Relaxed surfaces of Ni5N (Cmmm)

Miller indices refer to the conventional cell with roughly a = 3.7 Å, b = 18.2 Å, c = 3.6 Å. A slab's termination, or an adsorbate's site, needn't be the most stable one. Unless it was free, the lattice is the bulk crystal's, which may come from another functional.

A (010) slab (4 N and 20 Ni atoms), relaxed in r2SCAN:
24
Lattice="3.6455 0 0 0 3.7147 0 0 0 29.8201" pbc="T T F"
N 1.823 1.857 6.908
Ni 1.823 0 7.128
Ni 0 1.857 7.123
Ni 0 0 8.883
Ni 1.823 1.857 8.855
Ni 1.823 0 10.463
Ni 0 1.857 10.464
Ni 1.823 1.857 12.026
Ni 0 0 12.057
Ni 1.823 0 13.88
Ni 0 1.857 13.93
N 1.823 1.857 13.869
Ni 0 0 15.889
Ni 1.823 1.857 15.939
N 1.823 0 15.951
Ni 1.823 0 17.793
Ni 0 1.857 17.763
Ni 0 0 19.356
Ni 1.823 1.857 19.357
Ni 0 1.857 20.94
Ni 1.823 0 20.965
Ni 0 0 22.699
Ni 1.823 1.857 22.694
N 1.823 0 22.91
